Relaxed structures from a DFT study of Mg on Ni's site at the antiphase boundary on (110) in NiAl (Pm-3m)

They can include metastable forms and reference structures, such as a clean host or a free molecule. Learned potentials proposed many of the starting structures, and made any amorphous part.

A guest at one site (Al72MgNi71), relaxed in r2SCAN:
144
Lattice="0 8.1003 0 -8.5917 0 0 -1.4319 -2.842 24.3886" pbc="T T T"
Al -7.166 0.415 0.945
Al -4.3 0.414 0.944
Al -1.436 0.415 0.945
Ni -8.597 2.441 0.949
Ni -8.597 6.489 0.948
Ni -5.734 6.49 0.95
Ni -5.733 2.44 0.952
Ni -2.869 2.439 0.952
Al -7.164 4.464 0.951
Al -4.301 4.464 0.953
Al -1.438 4.464 0.951
Ni -2.868 6.489 0.95
Ni -8.597 0.406 2.967
Ni -5.736 0.403 2.961
Ni -2.866 0.404 2.962
Al -7.167 2.431 2.97
Al -4.301 2.431 2.969
Al -1.435 2.431 2.97
Ni -8.597 4.455 2.973
Ni -5.736 4.454 2.977
Ni -2.866 4.454 2.977
Al -7.168 6.481 2.968
Al -4.301 6.479 2.966
Al -1.434 6.481 2.968
Al -7.169 0.402 4.988
Al -4.301 0.403 4.97
Al -1.434 0.402 4.988
Ni -8.597 2.429 4.996
Ni -5.736 2.428 4.988
Ni -2.867 2.429 4.987
Al -7.166 4.452 4.996
Al -4.302 4.452 4.996
Al -1.436 4.452 4.996
Ni -8.598 6.474 4.993
Ni -5.738 6.475 4.98
Ni -2.866 6.476 4.98
Ni -8.598 0.403 7.018
Ni -5.714 0.407 6.98
Ni -2.89 0.406 6.98
Al -7.166 2.426 7.018
Al -4.301 2.43 7.009
Al -1.436 2.426 7.018
Ni -8.598 4.45 7.022
Ni -5.739 4.456 7.021
Ni -2.865 4.455 7.02
Al -7.169 6.472 7.014
Al -4.301 6.472 6.996
Al -1.434 6.472 7.014
Al -7.114 0.377 8.972
Al -4.301 0.38 9.047
Al -1.489 0.377 8.971
Ni -5.721 2.401 9.044
Ni -2.882 2.401 9.043
Al -7.161 4.427 9.043
Al -4.301 4.425 9.035
Al -1.442 4.427 9.044
Ni -5.71 6.453 9.019
Ni -2.891 6.453 9.02
Ni -8.597 2.382 9.079
Ni -8.598 6.468 9.085
Al -4.301 2.359 11.04
Al -7.112 2.51 11.036
Al -1.491 2.51 11.036
Al -7.054 6.319 11.025
Al -1.549 6.319 11.025
Al -4.301 6.494 11.03
Ni -5.785 0.378 11.058
Ni -2.816 0.378 11.058
Ni -8.597 4.442 11.063
Ni -5.643 4.414 11.079
Ni -2.958 4.415 11.08
Mg -8.597 0.28 11.214
Ni -7.151 -0.361 13.216
Ni -1.451 -0.362 13.217
Ni -4.3 -0.341 13.189
Al -5.756 1.657 13.237
Al -2.844 1.657 13.236
Ni -7.156 3.734 13.198
Ni -4.301 3.651 13.212
Ni -1.445 3.734 13.199
Al -8.596 5.74 13.229
Al -5.703 5.708 13.253
Al -2.897 5.708 13.254
Al -8.596 1.759 13.379
Al -8.596 -0.356 15.218
Al -5.721 -0.358 15.223
Al -2.879 -0.359 15.223
Ni -4.299 1.67 15.22
Al -8.596 3.713 15.232
Al -5.732 3.691 15.218
Al -2.868 3.691 15.218
Ni -7.154 5.724 15.233
Ni -4.3 5.715 15.242
Ni -1.445 5.723 15.233
Ni -7.136 1.665 15.271
Ni -1.464 1.665 15.272
Ni -7.162 -0.384 17.244
Ni -4.299 -0.388 17.25
Ni -1.437 -0.383 17.244
Ni -7.156 3.671 17.25
Ni -4.299 3.669 17.248
Al -5.722 1.646 17.268
Al -2.878 1.646 17.268
Al -8.595 1.65 17.263
Ni -1.442 3.671 17.25
Al -8.596 5.698 17.252
Al -5.732 5.697 17.259
Al -2.868 5.697 17.259
Al -8.596 -0.381 19.271
Al -5.732 -0.383 19.273
Al -2.868 -0.383 19.273
Ni -7.164 1.643 19.283
Ni -4.3 1.642 19.29
Ni -1.437 1.643 19.282
Al -8.596 3.668 19.272
Al -5.732 3.668 19.274
Al -2.868 3.668 19.275
Ni -7.166 5.693 19.274
Ni -4.3 5.693 19.281
Ni -1.434 5.694 19.273
Al -8.597 -2.411 21.293
Al -5.734 -2.411 21.294
Al -2.867 -2.41 21.294
Ni -7.166 -0.386 21.295
Ni -4.301 -0.384 21.296
Ni -1.435 -0.385 21.295
Al -8.596 1.639 21.299
Al -5.734 1.639 21.3
Al -2.867 1.639 21.301
Ni -7.166 3.666 21.297
Ni -4.3 3.667 21.295
Ni -1.435 3.666 21.297
Ni -7.165 -2.419 23.311
Ni -4.3 -2.419 23.31
Ni -1.436 -2.42 23.311
Al -8.596 -0.394 23.317
Al -5.733 -0.394 23.317
Al -2.869 -0.394 23.317
Ni -7.164 1.631 23.319
Ni -4.302 1.631 23.317
Ni -1.436 1.63 23.319
Al -8.597 3.656 23.317
Al -5.732 3.656 23.317
Al -2.869 3.655 23.316

A guest at one site (Al72MgNi71), relaxed in r2SCAN:
144
Lattice="0 8.1003 0 -8.5917 0 0 -1.4319 -2.842 24.3886" pbc="T T T"
Al -7.167 0.417 0.944
Al -4.301 0.415 0.941
Al -1.435 0.416 0.944
Ni -8.597 2.442 0.932
Ni -5.737 2.442 0.93
Ni -2.865 2.443 0.93
Al -7.167 4.468 0.945
Al -4.301 4.469 0.942
Al -1.435 4.468 0.945
Ni -8.597 6.493 0.954
Ni -5.735 6.493 0.956
Ni -2.867 6.493 0.956
Al -4.301 2.441 2.93
Ni -8.597 0.415 2.971
Ni -5.735 0.413 2.963
Ni -2.868 0.413 2.963
Al -7.167 2.441 2.951
Al -1.434 2.442 2.951
Ni -8.597 4.468 2.975
Ni -5.734 4.466 2.964
Ni -2.868 4.467 2.964
Al -7.166 6.491 2.973
Al -4.301 6.491 2.972
Al -1.436 6.491 2.973
Ni -5.705 2.443 4.933
Ni -2.898 2.443 4.933
Al -7.165 0.415 4.991
Al -4.301 0.413 4.987
Al -1.438 0.415 4.991
Ni -8.597 2.443 4.964
Al -7.164 4.473 4.992
Al -4.301 4.476 4.988
Al -1.438 4.473 4.992
Ni -8.598 6.492 5.008
Ni -5.738 6.495 4.996
Ni -2.864 6.494 4.996
Al -7.089 2.452 6.904
Al -1.514 2.452 6.904
Ni -8.598 0.449 7.046
Ni -5.721 0.426 7.018
Ni -2.882 0.426 7.018
Al -4.301 2.449 7.009
Ni -5.718 4.486 7.02
Ni -2.887 4.486 7.02
Al -7.164 6.497 7.02
Al -4.301 6.502 7.012
Al -1.438 6.497 7.02
Ni -8.598 4.452 7.054
Mg -8.597 2.427 9.022
Ni -5.762 2.432 9.047
Ni -2.841 2.432 9.047
Al -7.09 0.311 9.066
Al -1.513 0.311 9.066
Al -4.301 0.429 9.064
Al -4.301 4.434 9.063
Al -1.507 4.55 9.068
Al -7.095 4.55 9.068
Ni -8.597 6.484 9.057
Ni -5.674 6.481 9.066
Ni -2.929 6.481 9.066
Ni -8.597 0.434 11.043
Al -4.302 2.433 11.04
Ni -5.714 0.4 11.095
Ni -2.887 0.4 11.095
Al -7.101 2.434 11.141
Al -1.502 2.435 11.141
Ni -8.595 4.43 11.057
Ni -5.72 4.461 11.089
Ni -2.883 4.461 11.089
Al -7.168 6.486 11.058
Al -4.301 6.482 11.068
Al -1.435 6.486 11.058
Ni -7.167 -0.37 13.207
Ni -4.301 -0.383 13.219
Ni -1.434 -0.37 13.207
Ni -7.158 3.68 13.236
Ni -4.3 3.677 13.211
Ni -1.443 3.679 13.236
Al -8.596 5.692 13.243
Al -8.596 1.643 13.254
Al -5.717 1.636 13.273
Al -2.884 1.635 13.273
Al -5.736 5.695 13.251
Al -2.865 5.695 13.251
Al -8.596 -0.385 15.214
Al -5.735 -0.386 15.221
Al -2.865 -0.386 15.22
Ni -7.164 1.643 15.24
Ni -4.3 1.638 15.247
Ni -1.435 1.643 15.24
Al -8.596 3.668 15.226
Al -5.728 3.667 15.227
Al -2.873 3.667 15.227
Ni -7.164 5.692 15.232
Ni -4.3 5.694 15.232
Ni -1.436 5.692 15.232
Ni -7.166 -0.415 17.24
Ni -4.299 -0.413 17.241
Ni -1.434 -0.415 17.239
Ni -7.163 3.636 17.247
Ni -4.299 3.637 17.25
Ni -1.436 3.636 17.246
Al -8.596 1.618 17.258
Al -5.733 1.617 17.261
Al -2.867 1.617 17.261
Al -8.596 5.667 17.255
Al -5.733 5.668 17.255
Al -2.868 5.668 17.255
Al -8.596 -0.404 19.266
Al -5.733 -0.404 19.265
Al -2.868 -0.403 19.265
Ni -7.165 1.62 19.279
Ni -4.3 1.622 19.28
Ni -1.435 1.621 19.279
Al -8.596 3.646 19.272
Al -5.733 3.646 19.272
Al -2.867 3.646 19.272
Ni -7.164 5.671 19.276
Ni -4.3 5.672 19.274
Ni -1.436 5.672 19.276
Al -8.596 -2.423 21.291
Al -5.732 -2.423 21.292
Al -2.869 -2.423 21.291
Ni -7.165 -0.395 21.286
Ni -4.301 -0.396 21.286
Ni -1.436 -0.395 21.286
Al -8.596 1.629 21.293
Al -5.733 1.628 21.293
Al -2.868 1.628 21.293
Ni -7.164 3.655 21.296
Ni -4.301 3.654 21.296
Ni -1.437 3.655 21.298
Ni -7.165 -2.424 23.309
Ni -4.3 -2.425 23.308
Ni -1.437 -2.426 23.307
Al -8.598 -0.399 23.305
Al -5.733 -0.399 23.305
Al -2.868 -0.399 23.305
Ni -7.165 1.625 23.31
Ni -4.3 1.625 23.311
Ni -1.437 1.625 23.309
Al -8.596 3.651 23.317
Al -5.733 3.651 23.318
Al -2.869 3.651 23.317

A guest at one site (Al72MgNi71), relaxed in r2SCAN:
144
Lattice="0 8.1003 0 -8.5917 0 0 -1.4319 -2.842 24.3886" pbc="T T T"
Al -7.166 0.418 0.93
Al -4.301 0.418 0.911
Al -1.435 0.418 0.93
Ni -8.597 2.443 0.947
Ni -5.735 2.445 0.939
Ni -2.866 2.446 0.939
Al -7.167 4.468 0.947
Al -4.301 4.468 0.945
Al -1.434 4.468 0.947
Ni -8.597 6.494 0.947
Ni -5.735 6.492 0.939
Ni -2.867 6.491 0.939
Ni -8.597 0.415 2.949
Ni -5.706 0.415 2.922
Ni -2.895 0.415 2.922
Al -7.166 2.445 2.965
Al -4.301 2.447 2.957
Al -1.435 2.445 2.965
Ni -8.597 4.468 2.987
Ni -5.738 4.465 2.973
Ni -2.863 4.464 2.973
Al -7.165 6.488 2.964
Al -4.301 6.485 2.956
Al -1.436 6.488 2.965
Al -7.094 0.417 4.894
Al -1.508 0.417 4.894
Al -4.301 0.419 4.996
Ni -8.597 2.416 5.026
Ni -5.718 2.445 4.982
Ni -2.884 2.445 4.982
Al -7.163 4.469 4.996
Al -4.301 4.467 4.986
Al -1.439 4.469 4.996
Ni -8.597 6.519 5.023
Ni -5.715 6.489 4.983
Ni -2.886 6.489 4.983
Mg -8.597 0.422 7.037
Ni -5.77 0.428 7.037
Ni -2.834 0.429 7.036
Al -4.301 2.42 7.026
Al -7.092 2.549 7.026
Al -1.511 2.548 7.026
Ni -8.598 4.478 7.035
Ni -5.665 4.477 7.038
Ni -2.939 4.477 7.038
Al -7.089 6.397 7.026
Al -1.513 6.397 7.027
Al -4.301 6.526 7.027
Ni -8.597 2.405 9.035
Ni -8.597 6.509 9.03
Al -4.301 0.405 9.076
Ni -5.722 2.433 9.068
Ni -2.882 2.433 9.069
Al -7.166 4.455 9.077
Al -4.301 4.452 9.089
Al -1.437 4.455 9.077
Ni -5.717 6.475 9.071
Ni -2.886 6.476 9.071
Al -7.09 0.403 9.179
Al -1.512 0.404 9.178
Ni -8.596 0.402 11.1
Ni -5.702 0.391 11.131
Ni -2.9 0.39 11.131
Al -7.168 2.436 11.052
Al -4.302 2.435 11.058
Al -1.434 2.435 11.052
Ni -5.74 4.448 11.085
Ni -2.862 4.448 11.085
Ni -8.597 4.453 11.075
Al -7.169 6.474 11.052
Al -4.301 6.466 11.059
Al -1.434 6.473 11.052
Ni -7.17 -0.376 13.213
Ni -4.301 -0.383 13.225
Ni -1.433 -0.377 13.213
Al -8.596 1.647 13.247
Ni -7.165 3.678 13.207
Ni -4.301 3.681 13.208
Ni -1.437 3.678 13.207
Al -8.596 5.692 13.243
Al -5.735 5.696 13.247
Al -2.865 5.696 13.246
Al -5.73 1.647 13.256
Al -2.87 1.647 13.255
Al -8.596 -0.382 15.217
Al -5.734 -0.382 15.218
Al -2.866 -0.382 15.218
Ni -7.166 1.644 15.231
Ni -4.3 1.644 15.236
Ni -1.434 1.643 15.23
Al -8.596 3.668 15.213
Al -5.733 3.669 15.213
Al -2.868 3.668 15.212
Ni -7.167 5.692 15.229
Ni -4.3 5.695 15.227
Ni -1.434 5.693 15.228
Ni -7.164 -0.413 17.239
Ni -4.3 -0.411 17.24
Ni -1.435 -0.413 17.238
Ni -7.164 3.64 17.236
Ni -4.299 3.641 17.232
Ni -1.436 3.639 17.236
Al -8.596 5.67 17.249
Al -5.733 5.671 17.248
Al -2.868 5.671 17.248
Al -8.596 1.62 17.253
Al -5.733 1.621 17.252
Al -2.867 1.621 17.253
Al -8.596 -0.4 19.263
Al -5.732 -0.401 19.264
Al -2.868 -0.4 19.263
Ni -7.163 1.624 19.275
Ni -4.301 1.623 19.275
Ni -1.437 1.625 19.276
Al -8.596 3.648 19.262
Al -5.732 3.648 19.262
Al -2.869 3.648 19.261
Ni -7.164 5.674 19.267
Ni -4.301 5.674 19.266
Ni -1.437 5.675 19.267
Al -8.597 -2.421 21.281
Al -5.732 -2.422 21.281
Al -2.868 -2.422 21.281
Ni -7.165 -0.395 21.287
Ni -4.3 -0.395 21.287
Ni -1.437 -0.395 21.286
Al -8.596 1.629 21.29
Al -5.733 1.629 21.292
Al -2.869 1.629 21.29
Ni -7.165 3.656 21.285
Ni -4.3 3.655 21.285
Ni -1.437 3.656 21.285
Ni -7.168 -2.423 23.292
Ni -4.297 -2.423 23.292
Ni -1.437 -2.424 23.294
Al -8.598 -0.398 23.308
Al -5.733 -0.397 23.306
Al -2.867 -0.398 23.308
Ni -7.167 1.626 23.313
Ni -4.298 1.627 23.313
Ni -1.437 1.626 23.311
Al -8.598 3.651 23.308
Al -5.733 3.651 23.305
Al -2.867 3.651 23.308

A guest at one site (Al72MgNi71), relaxed in r2SCAN:
144
Lattice="0 8.1003 0 -8.5917 0 0 -1.4319 -2.842 24.3886" pbc="T T T"
Al -7.093 0.419 0.839
Al -1.509 0.419 0.839
Al -4.301 0.419 0.941
Ni -5.718 2.449 0.94
Ni -2.885 2.449 0.94
Al -7.164 4.469 0.942
Al -4.301 4.469 0.931
Al -1.437 4.469 0.942
Ni -5.717 6.49 0.939
Ni -2.884 6.49 0.939
Ni -8.597 2.419 0.98
Ni -8.597 6.521 0.978
Mg -8.597 0.418 2.981
Ni -5.769 0.416 2.981
Ni -2.833 0.416 2.981
Al -4.301 2.415 2.978
Al -7.09 2.543 2.979
Al -1.512 2.543 2.979
Ni -8.597 4.466 2.981
Ni -5.666 4.467 2.98
Ni -2.936 4.467 2.981
Al -7.091 6.392 2.977
Al -1.511 6.392 2.977
Al -4.301 6.521 2.978
Al -4.302 0.422 5.021
Ni -8.597 2.42 4.976
Ni -5.718 2.451 5.016
Ni -2.886 2.451 5.016
Al -7.165 4.472 5.019
Al -4.301 4.474 5.031
Al -1.439 4.472 5.019
Ni -8.597 6.522 4.976
Ni -5.719 6.494 5.014
Ni -2.883 6.494 5.014
Al -7.094 0.423 5.124
Al -1.509 0.424 5.124
Al -7.165 2.455 7.04
Al -4.301 2.459 7.047
Al -1.437 2.455 7.04
Ni -8.598 4.482 7.034
Ni -5.74 4.484 7.046
Ni -2.865 4.483 7.047
Al -7.166 6.498 7.039
Al -4.301 6.496 7.045
Al -1.437 6.498 7.039
Ni -8.598 0.433 7.072
Ni -5.708 0.434 7.101
Ni -2.897 0.434 7.1
Al -7.167 0.405 9.09
Al -4.301 0.404 9.11
Al -1.436 0.405 9.089
Ni -8.597 2.43 9.062
Ni -5.735 2.431 9.07
Ni -2.868 2.431 9.07
Al -7.167 4.454 9.073
Al -4.301 4.455 9.074
Al -1.436 4.455 9.073
Ni -8.597 6.48 9.059
Ni -5.736 6.478 9.067
Ni -2.868 6.478 9.067
Al -7.167 2.428 11.049
Al -1.436 2.428 11.049
Al -7.167 6.476 11.046
Al -4.301 6.475 11.049
Al -1.436 6.476 11.046
Ni -8.596 0.395 11.093
Ni -5.736 0.395 11.096
Ni -2.865 0.395 11.096
Al -4.301 2.43 11.051
Ni -8.596 4.446 11.078
Ni -5.735 4.447 11.076
Ni -2.866 4.447 11.076
Ni -7.166 -0.38 13.205
Ni -4.301 -0.379 13.205
Ni -1.436 -0.38 13.204
Al -8.596 1.642 13.241
Al -5.732 1.642 13.241
Al -2.868 1.642 13.242
Ni -7.164 3.674 13.201
Ni -4.301 3.676 13.199
Ni -1.437 3.674 13.201
Al -8.596 5.691 13.235
Al -5.733 5.692 13.234
Al -2.867 5.692 13.235
Al -8.596 -0.385 15.206
Al -5.732 -0.385 15.206
Al -2.868 -0.385 15.206
Ni -7.163 1.641 15.223
Ni -4.3 1.639 15.223
Ni -1.436 1.641 15.224
Al -8.596 3.665 15.204
Al -5.732 3.664 15.204
Al -2.869 3.664 15.204
Ni -7.163 5.69 15.215
Ni -4.3 5.69 15.215
Ni -1.436 5.69 15.215
Ni -7.164 -0.414 17.228
Ni -4.299 -0.415 17.228
Ni -1.435 -0.413 17.227
Al -8.596 1.618 17.244
Al -5.732 1.618 17.245
Al -2.869 1.618 17.244
Ni -7.164 3.638 17.226
Ni -4.299 3.637 17.226
Ni -1.436 3.637 17.225
Al -8.597 5.668 17.234
Al -5.732 5.668 17.235
Al -2.867 5.668 17.234
Ni -7.168 5.672 19.248
Ni -4.297 5.673 19.248
Al -8.598 -0.402 19.254
Al -5.732 -0.401 19.251
Al -2.866 -0.402 19.254
Ni -7.166 1.623 19.27
Ni -4.298 1.623 19.27
Ni -1.436 1.623 19.269
Al -8.598 3.647 19.253
Al -5.732 3.646 19.25
Al -2.867 3.647 19.253
Ni -1.436 5.673 19.251
Al -5.733 -2.422 21.248
Al -8.598 -2.422 21.268
Al -2.867 -2.422 21.268
Ni -7.166 -0.394 21.274
Ni -4.299 -0.393 21.274
Ni -1.437 -0.395 21.283
Al -8.598 1.628 21.285
Al -5.733 1.628 21.284
Al -2.867 1.628 21.285
Ni -7.167 3.653 21.273
Ni -4.298 3.653 21.273
Ni -1.437 3.654 21.282
Ni -7.138 -2.423 23.253
Ni -4.327 -2.424 23.253
Ni -1.437 -2.424 23.281
Al -8.597 -0.395 23.303
Al -5.733 -0.392 23.296
Al -2.868 -0.395 23.304
Ni -7.17 1.627 23.307
Ni -4.295 1.626 23.306
Ni -1.437 1.626 23.318
Al -8.597 3.649 23.303
Al -5.733 3.646 23.296
Al -2.868 3.649 23.303

A guest at one site (Al72MgNi71), relaxed in r2SCAN:
144
Lattice="0 8.1003 0 -8.5917 0 0 -1.4319 -2.842 24.3886" pbc="T T T"
Al -7.089 0.318 0.953
Al -1.512 0.318 0.954
Al -4.301 0.446 0.953
Mg -8.596 2.443 0.953
Ni -5.769 2.443 0.956
Ni -2.833 2.444 0.955
Al -4.301 4.441 0.953
Al -7.09 4.569 0.954
Al -1.512 4.568 0.954
Ni -8.597 6.494 0.956
Ni -5.666 6.494 0.958
Ni -2.936 6.494 0.958
Ni -8.597 0.443 2.955
Ni -5.717 0.412 2.997
Ni -2.884 0.412 2.997
Al -4.301 2.442 2.991
Ni -8.597 4.439 2.957
Ni -5.718 4.47 2.996
Ni -2.885 4.47 2.997
Al -7.165 6.493 2.99
Al -4.301 6.493 3.002
Al -1.437 6.492 2.99
Al -7.093 2.443 3.093
Al -1.508 2.443 3.093
Al -7.166 0.419 5.022
Al -4.301 0.417 5.03
Al -1.436 0.419 5.022
Ni -8.597 2.447 5.032
Al -7.166 4.476 5.021
Al -4.301 4.479 5.03
Al -1.436 4.476 5.022
Ni -8.597 6.496 4.996
Ni -5.739 6.498 5.008
Ni -2.864 6.497 5.008
Ni -5.706 2.448 5.06
Ni -2.897 2.448 5.06
Ni -8.598 0.433 7.047
Al -7.167 2.452 7.048
Al -1.436 2.452 7.048
Ni -8.598 4.483 7.047
Al -7.168 6.502 7.033
Al -4.301 6.502 7.034
Al -1.435 6.502 7.033
Ni -5.736 0.431 7.056
Ni -2.868 0.431 7.056
Al -4.301 2.452 7.068
Ni -5.736 4.486 7.055
Ni -2.867 4.485 7.056
Al -7.168 0.404 9.075
Al -4.301 0.404 9.077
Al -1.435 0.405 9.075
Ni -8.598 2.43 9.069
Ni -5.737 2.429 9.072
Ni -2.866 2.43 9.072
Al -7.167 4.456 9.076
Al -4.301 4.456 9.078
Al -1.436 4.456 9.075
Ni -8.597 6.48 9.056
Ni -5.736 6.48 9.054
Ni -2.867 6.48 9.054
Al -7.166 2.428 11.048
Al -4.302 2.428 11.047
Al -1.436 2.428 11.048
Al -7.166 6.478 11.04
Al -4.301 6.478 11.039
Al -1.437 6.478 11.04
Ni -8.596 0.398 11.079
Ni -5.733 0.398 11.077
Ni -2.869 0.398 11.078
Ni -8.597 4.446 11.081
Ni -5.734 4.447 11.079
Ni -2.868 4.446 11.08
Ni -7.165 -0.376 13.192
Ni -4.301 -0.377 13.192
Ni -1.437 -0.377 13.192
Al -8.596 1.643 13.235
Al -5.732 1.642 13.235
Al -2.868 1.642 13.234
Ni -7.163 3.673 13.201
Ni -4.302 3.673 13.201
Ni -1.437 3.672 13.203
Al -8.596 5.691 13.231
Al -5.732 5.692 13.231
Al -2.868 5.691 13.231
Al -8.597 -0.385 15.194
Al -5.732 -0.386 15.194
Al -2.867 -0.386 15.193
Ni -7.164 1.639 15.216
Ni -4.299 1.639 15.216
Ni -1.436 1.64 15.215
Al -8.596 3.665 15.204
Al -5.732 3.665 15.205
Al -2.869 3.665 15.204
Ni -7.164 5.691 15.213
Ni -4.299 5.691 15.213
Ni -1.436 5.69 15.212
Ni -7.166 -0.413 17.208
Ni -4.296 -0.413 17.209
Ni -1.436 -0.414 17.211
Al -8.598 1.618 17.237
Al -5.732 1.62 17.234
Al -2.866 1.618 17.237
Ni -7.166 3.637 17.231
Ni -4.297 3.637 17.231
Ni -1.436 3.636 17.229
Al -8.598 5.667 17.236
Al -5.732 5.666 17.233
Al -2.866 5.667 17.235
Al -8.597 -0.403 19.238
Al -5.732 -0.403 19.219
Al -2.867 -0.403 19.238
Ni -7.166 1.624 19.255
Ni -4.298 1.625 19.254
Ni -1.436 1.623 19.264
Al -8.598 3.647 19.256
Al -5.732 3.647 19.254
Al -2.866 3.647 19.256
Ni -7.166 5.67 19.254
Ni -4.298 5.67 19.254
Ni -1.436 5.673 19.262
Ni -7.137 -0.395 21.23
Ni -4.327 -0.395 21.23
Al -8.597 -2.426 21.278
Al -5.733 -2.428 21.27
Al -2.868 -2.426 21.278
Ni -1.437 -0.396 21.257
Al -8.597 1.631 21.278
Al -5.733 1.635 21.271
Al -2.868 1.631 21.278
Ni -7.17 3.655 21.283
Ni -4.295 3.655 21.283
Ni -1.437 3.655 21.296
Al -8.523 -0.398 23.201
Al -2.941 -0.398 23.201
Ni -7.149 -2.428 23.297
Ni -4.315 -2.428 23.298
Ni -1.437 -2.397 23.337
Al -5.732 -0.398 23.304
Ni -7.149 1.63 23.297
Ni -4.316 1.631 23.297
Ni -1.437 1.599 23.339
Al -8.596 3.652 23.306
Al -5.733 3.652 23.296
Al -2.869 3.652 23.307
